Relaxed structures: In0.375Ga0.625As/In0.0625Ga0.9375As0.75Sb0.25 on In0.125Al0.875As(001)

Each layer is strained to the substrate's lattice, and an alloy is one quasirandom cell.

Bulk In0.0625Ga0.9375As0.75Sb0.25, strained in its (001) plane (12 As, 15 Ga, 1 In and 4 Sb atoms), relaxed in r2SCAN+rVV10:
32
Lattice="8.0865 0 0 0 8.0865 0 0 0 11.7201" pbc="T T T"
Ga 4.147 4.041 0.679
Ga 7.969 3.954 0.746
Ga 4.072 0.005 0.766
In -0.001 0.084 0.852
Sb 2.028 4.029 2.207
As 6.043 4.025 2.222
As 2.14 0.012 2.317
As 5.963 0.008 2.307
Ga 6.047 6.049 3.646
Ga 6.033 2.03 3.661
Ga 2.052 1.96 3.779
Ga 2.034 6.126 3.76
As 4.09 2.022 5.124
As 8.04 2.007 5.102
As 4.086 6.063 5.125
As 8.038 6.08 5.103
Ga 4.136 0.014 6.513
Ga 7.978 0 6.537
Ga 4.127 4.029 6.499
Ga 7.994 4.044 6.514
Sb 2.031 0.02 8.039
As 6.039 0.018 8.019
Sb 2.044 4.027 8.015
As 6.034 4.03 8.002
Ga 5.97 6.072 9.388
Ga 6.039 2.021 9.466
Ga 2.151 6.053 9.587
Ga 2.035 2.04 9.666
As 8.027 2.083 10.929
Sb 8.046 6.005 10.927
As 4.092 2.006 11.014
As 4.117 6.083 11.013

A superlattice of the two layers (43 As, 37 Ga, 11 In and 5 Sb atoms), relaxed in r2SCAN:
96
Lattice="8.0865 0 0 0 8.0865 0 0 0 35.3124" pbc="T T T"
Ga 0.006 4.092 0.601
Ga 4.041 4.09 0.67
Ga 4.062 8.027 0.684
In 8.065 8.054 0.699
As 2.01 4.136 2.042
As 6.08 4.138 2.038
As 2.13 7.983 2.165
As 5.952 7.986 2.203
In 2.062 2.055 3.611
In 6.027 2.069 3.622
Ga 2.054 6.019 3.612
Ga 6.037 6.011 3.621
As 0.004 6.052 4.977
As 4.043 5.95 5.09
As 0.004 2.012 5.155
As 4.041 2.13 5.276
In 0.002 4.08 6.687
Ga 4.042 4.085 6.695
In 0 8.03 6.686
In 4.044 8.041 6.684
As 2.124 4.062 8.204
As 5.963 4.063 8.206
As 2.022 8.079 8.317
As 6.065 8.079 8.317
Ga 2.053 6.035 9.649
Ga 2.056 2.062 9.654
Ga 6.03 2.06 9.656
Ga 6.031 6.038 9.652
As 0.001 2.141 11.019
As 0.001 5.96 10.978
As 4.04 2.02 11.128
As 4.039 6.068 11.08
Ga 4.044 4.075 12.497
Ga 8.083 4.081 12.518
In 0.012 8.068 12.488
Ga 4.032 8.052 12.523
As 2.04 4.127 13.906
As 6.043 4.127 13.913
As 2.11 7.999 14.023
As 5.976 7.997 13.979
Ga 6.024 6.051 15.437
In 6.014 2.031 15.46
In 2.066 2.06 15.486
Ga 2.057 6.022 15.461
As 8.071 5.993 16.805
As 4.053 6.059 16.944
As 8.071 2.097 17.008
As 4.052 2.008 17.15
Ga 4.115 4.087 18.422
Ga 7.999 4.099 18.354
In 0.019 8.03 18.444
Ga 4.038 8.032 18.479
Sb 1.995 4.078 19.916
As 6.076 4.077 19.87
As 5.99 8.054 19.942
As 2.105 8.052 20.007
Ga 6.065 2.031 21.272
Ga 6.052 6.055 21.341
Ga 2.022 1.956 21.422
Ga 2.03 6.129 21.499
As 4.097 2.021 22.739
As 8.032 2.005 22.774
As 4.096 6.066 22.825
As 8.028 6.081 22.813
Ga 4.14 0.035 24.181
Ga 7.975 0.007 24.222
Ga 4.131 4.009 24.165
Ga 7.991 4.037 24.201
Sb 2.033 0.024 25.716
As 6.038 0.027 25.697
Sb 2.049 4.02 25.697
As 6.03 4.021 25.683
Ga 6.043 2.018 27.149
Ga 5.974 6.073 27.06
Ga 2.151 6.055 27.272
Ga 2.033 2.034 27.352
As 8.023 2.076 28.618
Sb 8.041 6.003 28.624
As 4.1 1.996 28.685
As 4.126 6.092 28.692
Ga 4.157 4.034 30.051
Ga 4.089 0.013 30.179
Ga 7.959 3.941 30.164
In 8.075 0.089 30.278
Sb 2.054 4.009 31.574
As 6.016 4.006 31.634
As 2.151 0.033 31.715
As 5.957 0.026 31.759
Ga 6.003 2.049 33.146
Ga 6.028 6.03 33.051
Ga 2.06 6.114 33.094
Ga 2.088 1.976 33.195
As 8.077 6.011 34.405
As 8.078 2.09 34.494
As 4.054 6.057 34.523
As 4.057 2.017 34.658
